Relaxed surfaces of Ag2Mn9Al5 (P4mm)

Miller indices refer to the conventional cell with roughly a = 3.9 Å, c = 14.7 Å. A slab's termination, or an adsorbate's site, needn't be the most stable one. Unless it was free, the lattice is the bulk crystal's, which may come from another functional.

A (001) slab (2 Ag, 5 Al and 9 Mn atoms, net moment 9.7 μB), relaxed in r2SCAN with the first 8 atoms held:
16
Lattice="3.9314 0 0 0 3.9314 0 0 0 27.1097" pbc="T T F"
Al 0 0 10.798
Al 1.966 1.966 10.795
Mn 1.966 0 12.551
Mn 0 1.966 12.551
Mn 0 0 14.327
Al 1.966 1.966 14.31
Mn 1.966 0 16.087
Mn 0 1.966 16.087
Mn 0 0 7.316
Al 1.966 1.966 7.336
Mn 1.966 0 9.05
Mn 0 1.966 9.05
Al 0 0 17.838
Mn 1.966 1.966 17.885
Ag 1.966 0 19.867
Ag 0 1.966 19.867

A (001) slab (2 Ag, 5 Al and 9 Mn atoms, net moment 9.7 μB), relaxed in r2SCAN with the first 6 atoms held:
16
Lattice="3.9314 0 0 0 3.9314 0 0 0 27.0901" pbc="T T F"
Mn 1.966 0 11.036
Mn 0 1.966 11.036
Al 0 0 12.815
Al 1.966 1.966 12.811
Mn 1.966 0 14.567
Mn 0 1.966 14.567
Ag 1.966 0 7.24
Ag 0 1.966 7.24
Al 1.966 1.966 9.216
Mn 0 0 9.252
Mn 0 0 16.325
Al 1.966 1.966 16.328
Mn 1.966 0 18.12
Mn 0 1.966 18.12
Al 0 0 19.785
Mn 1.966 1.966 19.954
